Relaxed surfaces of FeCo2B (Pnma)

Miller indices refer to the conventional cell with roughly a = 5.2 Å, b = 6.6 Å, c = 4.4 Å. A slab's termination, or an adsorbate's site, needn't be the most stable one. Unless it was free, the lattice is the bulk crystal's, which may come from another functional.

A (110) slab with S added as an adsorbate (B24Co48Fe24S, net moment 117.7 μB), relaxed in RPBE with the first 48 atoms held:
97
Lattice="-8.922 0 0 -4.461 -8.487 0 0 0 25.5257" pbc="T T F"
B -10.736 -6.933 5.964
B -6.275 -6.933 5.964
Co -5.087 -0.064 5.993
Co -0.626 -0.064 5.993
Fe -6.167 -2.361 6.302
Fe -1.706 -2.361 6.302
Fe -8.285 -6.378 6.407
Fe -3.824 -6.378 6.407
Co -10.528 -4.952 6.367
Co -6.067 -4.952 6.367
Co -8.285 -3.825 6.47
Co -3.824 -3.825 6.47
B -8.457 -1.839 6.562
B -3.996 -1.839 6.562
Co -7.321 -0.144 6.818
Co -2.86 -0.144 6.818
B -9.278 -5.218 7.929
B -4.817 -5.218 7.929
Co -10.445 -6.913 7.962
Co -5.984 -6.913 7.962
Fe -4.985 -0.689 8.286
Fe -0.524 -0.689 8.286
Co -9.644 -3.223 8.361
Co -5.183 -3.223 8.361
Co -7.408 -2.181 8.429
Co -2.947 -2.181 8.429
Fe -7.291 -4.744 8.489
Fe -2.83 -4.744 8.489
Co -8.227 -7.001 8.946
Co -3.766 -7.001 8.946
B -7.024 -0.209 8.853
B -2.563 -0.209 8.853
Co -9.598 -5.244 9.967
Co -5.137 -5.244 9.967
B -6.365 -3.563 10.009
B -1.904 -3.563 10.009
Fe -10.589 -7.502 10.417
Fe -6.128 -7.502 10.417
Co -6.033 -1.576 10.388
Co -1.572 -1.576 10.388
Co -8.258 -0.539 10.524
Co -3.797 -0.539 10.524
Fe -8.366 -3.095 10.561
Fe -3.905 -3.095 10.561
B -8.566 -7.044 10.964
B -4.105 -7.044 10.964
Co -7.37 -5.345 10.996
Co -2.909 -5.345 10.996
Co -10.477 -3.583 12.037
Co -6.01 -3.577 12.03
B -9.281 -1.887 12.063
B -4.814 -1.882 12.054
Co -9.585 -8.388 12.496
Co -5.128 -8.39 12.494
Fe -9.479 -5.832 12.474
Fe -5.02 -5.83 12.458
Co -11.813 -7.351 12.63
Co -7.353 -7.348 12.637
Fe -7.258 -1.423 12.603
Fe -2.797 -1.432 12.61
B -11.475 -5.365 13.02
B -7.016 -5.358 13.025
Co -8.241 -3.683 13.062
Co -3.788 -3.687 13.078
Co -9.626 -1.929 14.078
Co -5.151 -1.923 14.07
B -6.357 -0.225 14.164
B -1.909 -0.229 14.156
Fe -6.043 -4.189 14.538
Co -10.447 -6.742 14.597
Co -5.992 -6.734 14.586
Co -3.763 -5.733 14.639
Fe -10.592 -4.178 14.572
Fe -12.853 -8.25 14.723
Fe -8.408 -8.232 14.733
Co -8.213 -5.69 14.669
Co -7.388 -2.021 15.039
B -8.588 -3.706 15.087
Co -2.95 -2.006 15.071
B -4.013 -3.765 15.179
Co -6.08 -0.284 16.201
Co -1.588 -0.287 16.171
B -4.923 -7.103 16.369
B -9.402 -7.084 16.451
Co -9.546 -5.095 16.57
Co -7.295 -3.995 16.626
Fe -9.476 -2.524 16.625
Fe -5.176 -2.549 16.559
Fe -7.214 -6.566 16.713
Co -5.027 -5.143 16.658
Fe -11.677 -6.558 16.782
Co -2.801 -3.816 16.812
B -7.168 -2.006 17.046
Co -8.291 -0.359 17.037
Co -3.838 -0.374 17.017
B -2.538 -1.899 17.068
S -3.562 -5.136 18.333

A (110) slab with S added as an adsorbate (B24Co48Fe24S, net moment 119.2 μB), relaxed in RPBE with the first 48 atoms held:
97
Lattice="-8.922 0 0 -4.461 -8.487 0 0 0 25.5257" pbc="T T F"
B -10.736 -6.933 5.964
B -6.275 -6.933 5.964
Co -5.087 -0.064 5.993
Co -0.626 -0.064 5.993
Fe -6.167 -2.361 6.302
Fe -1.706 -2.361 6.302
Fe -8.285 -6.378 6.407
Fe -3.824 -6.378 6.407
Co -10.528 -4.952 6.367
Co -6.067 -4.952 6.367
Co -8.285 -3.825 6.47
Co -3.824 -3.825 6.47
B -8.457 -1.839 6.562
B -3.996 -1.839 6.562
Co -7.321 -0.144 6.818
Co -2.86 -0.144 6.818
B -9.278 -5.218 7.929
B -4.817 -5.218 7.929
Co -10.445 -6.913 7.962
Co -5.984 -6.913 7.962
Fe -4.985 -0.689 8.286
Fe -0.524 -0.689 8.286
Co -9.644 -3.223 8.361
Co -5.183 -3.223 8.361
Co -7.408 -2.181 8.429
Co -2.947 -2.181 8.429
Fe -7.291 -4.744 8.489
Fe -2.83 -4.744 8.489
Co -8.227 -7.001 8.946
Co -3.766 -7.001 8.946
B -7.024 -0.209 8.853
B -2.563 -0.209 8.853
Co -9.598 -5.244 9.967
Co -5.137 -5.244 9.967
B -6.365 -3.563 10.009
B -1.904 -3.563 10.009
Fe -10.589 -7.502 10.417
Fe -6.128 -7.502 10.417
Co -6.033 -1.576 10.388
Co -1.572 -1.576 10.388
Co -8.258 -0.539 10.524
Co -3.797 -0.539 10.524
Fe -8.366 -3.095 10.561
Fe -3.905 -3.095 10.561
B -8.566 -7.044 10.964
B -4.105 -7.044 10.964
Co -7.37 -5.345 10.996
Co -2.909 -5.345 10.996
Co -10.475 -3.577 12.024
Co -6.02 -3.578 12.035
B -9.28 -1.88 12.067
B -4.817 -1.88 12.059
Co -9.587 -8.382 12.496
Co -5.118 -8.385 12.509
Fe -9.472 -5.823 12.465
Fe -5.026 -5.828 12.462
Co -11.816 -7.349 12.64
Co -7.345 -7.344 12.633
Fe -7.256 -1.424 12.622
Fe -2.789 -1.419 12.599
B -11.477 -5.359 13.016
B -7.021 -5.353 13.021
Co -3.787 -3.682 13.044
Co -8.254 -3.671 13.07
Co -9.603 -1.914 14.094
Co -5.158 -1.92 14.072
B -6.356 -0.22 14.167
B -1.896 -0.228 14.163
Fe -10.545 -4.179 14.52
Co -10.441 -6.731 14.593
Co -5.982 -6.742 14.6
Fe -6.132 -4.163 14.569
Fe -8.392 -8.224 14.722
Co -8.209 -5.682 14.676
Co -3.753 -5.701 14.652
Fe -12.85 -8.241 14.762
Co -2.926 -2.026 15.029
B -8.569 -3.678 15.136
B -4.121 -3.712 15.059
Co -7.386 -1.998 15.105
Co -6.049 -0.256 16.184
Co -1.627 -0.295 16.186
B -9.383 -7.071 16.448
B -4.924 -7.103 16.452
Co -5.137 -5.104 16.546
Co -9.592 -5.111 16.56
Co -2.898 -4.014 16.626
Fe -9.715 -2.59 16.633
Fe -4.994 -2.536 16.589
Fe -11.706 -6.576 16.715
Fe -7.226 -6.541 16.723
Co -7.368 -3.916 16.761
Co -3.849 -0.344 17.023
B -2.78 -2.027 17.051
B -6.876 -1.877 17.14
Co -8.348 -0.389 17.114
S -8.202 -2.389 18.381
